Relaxed structures: In0.5625Ga0.4375As/In0.625Al0.25Ga0.125As on InAs(001)

Each layer is strained to the substrate's lattice, and an alloy is one quasirandom cell.

Bulk In0.625Al0.25Ga0.125As, strained in its (001) plane (4 Al, 16 As, 2 Ga and 10 In atoms), relaxed in r2SCAN+rVV10:
32
Lattice="8.6069 0 0 0 8.6069 0 0 0 11.4926" pbc="T T T"
Ga 4.344 4.343 0.766
Al 8.573 4.339 0.767
In 4.344 8.571 0.77
In 8.567 8.569 0.77
As 2.154 4.413 2.047
As 6.46 4.307 2.168
As 2.152 8.506 2.207
As 6.455 0.003 2.333
In 2.153 2.192 3.54
Ga 2.155 6.424 3.518
Al 6.453 6.428 3.536
Al 6.453 2.183 3.551
As 0 6.444 4.823
As 4.304 6.445 4.826
As 4.413 2.156 4.939
As 8.496 2.156 4.936
In 4.339 4.338 6.402
In 8.569 4.338 6.4
In 4.338 8.567 6.42
In 8.57 8.566 6.418
As 2.15 4.302 7.844
As 2.15 0.001 7.907
As 6.455 4.413 7.962
As 6.453 8.496 8.023
In 2.15 2.187 9.393
In 6.457 2.185 9.398
In 2.149 6.421 9.388
Al 6.457 6.418 9.391
As 4.411 6.357 10.797
As 8.496 6.351 10.803
As 0.002 2.252 10.922
As 4.302 2.251 10.915

A superlattice of the two layers (7 Al, 48 As, 15 Ga and 26 In atoms), relaxed in r2SCAN:
96
Lattice="8.6069 0 0 0 8.6069 0 0 0 34.3173" pbc="T T T"
Ga 4.342 4.342 0.687
In 8.577 4.337 0.676
In 4.337 8.573 0.695
In 8.571 8.564 0.693
As 2.248 4.385 2.044
As 6.366 4.324 2.15
As 2.151 8.512 2.186
As 6.452 8.602 2.289
In 2.166 2.198 3.55
Ga 6.432 2.212 3.544
Ga 2.173 6.395 3.498
Ga 6.434 6.412 3.541
As 0.004 6.351 4.831
As 8.492 2.256 4.942
As 4.297 6.365 4.862
As 4.412 2.247 4.974
Ga 4.336 4.344 6.313
Ga 8.568 4.343 6.301
In 4.336 8.572 6.337
In 8.565 8.57 6.33
As 2.148 4.306 7.59
As 6.453 4.411 7.705
As 2.156 0.009 7.788
As 6.44 8.501 7.902
In 2.173 2.216 9.221
In 6.437 2.207 9.232
In 2.168 6.401 9.211
Ga 6.437 6.401 9.218
As 8.497 6.44 10.595
As 0.005 2.151 10.714
As 4.412 6.35 10.678
As 4.302 2.26 10.796
Ga 4.347 4.343 12.158
In 8.572 4.335 12.16
In 4.341 8.571 12.176
In 8.564 8.56 12.181
As 2.253 4.416 13.514
As 6.361 4.301 13.63
As 2.153 8.488 13.664
As 6.448 0.009 13.779
In 2.169 2.203 14.988
Ga 6.429 2.213 15.047
Ga 2.176 6.393 15.003
Ga 6.433 6.403 15.005
As 8.595 6.331 16.309
As 8.518 2.269 16.412
As 4.317 6.359 16.354
As 4.385 2.249 16.456
Ga 4.344 4.339 17.812
Al 8.573 4.334 17.796
In 4.342 8.573 17.817
In 8.567 8.57 17.762
As 2.149 4.389 19.095
As 6.465 4.322 19.212
As 2.139 8.521 19.243
As 6.469 8.6 19.363
In 2.149 2.186 20.613
Al 6.458 2.181 20.593
Ga 2.149 6.425 20.554
Al 6.458 6.432 20.593
As 0.002 6.443 21.886
As 4.301 6.446 21.881
As 4.422 2.154 21.999
As 8.488 2.156 22.005
In 4.342 4.339 23.474
In 8.569 4.339 23.474
In 4.34 8.564 23.489
In 8.57 8.563 23.49
As 2.15 4.301 24.929
As 2.151 0.002 24.985
As 6.458 4.415 25.049
As 6.455 8.494 25.102
In 2.147 2.184 26.486
In 6.462 2.181 26.493
In 2.146 6.424 26.48
Al 6.461 6.421 26.486
As 4.413 6.361 27.892
As 8.496 6.363 27.917
As 0.004 2.24 28.035
As 4.303 2.248 28.01
Ga 4.347 4.343 29.356
Al 8.574 4.338 29.365
In 4.344 8.571 29.371
In 8.565 8.569 29.419
As 2.158 4.417 30.643
As 6.459 4.303 30.767
As 2.176 8.499 30.849
As 6.427 0.009 30.977
In 2.178 2.211 32.153
Al 6.434 2.205 32.196
Ga 2.18 6.401 32.156
Al 6.439 6.409 32.157
As 8.598 6.441 33.421
As 8.516 2.156 33.532
As 4.324 6.348 33.517
As 4.398 2.262 33.627
